Relaxed crystal structures

Bi2O2IBr (P4mm), relaxed in r2SCAN+rVV10:
{"group": "P4mm", "cell": {"a": 3.953, "c": 8.731}, "sites": [["Bi", "1a", 0, 0, 0.1414], ["Bi", "1b", 0.5, 0.5, 0.8592], ["O", "2c", 0.5, 0, 0], ["I", "1b", 0.5, 0.5, 0.353], ["Br", "1a", 0, 0, 0.6816]]}

BiOI (Cmcm), relaxed in r2SCAN+rVV10:
{"group": "Cmcm", "cell": {"a": 3.979, "b": 19.617, "c": 3.989}, "sites": [["Bi", "4c", 0, 0.3122, 0.25], ["O", "4c", 0, 0.7499, 0.25], ["I", "4c", 0, 0.0934, 0.25]]}
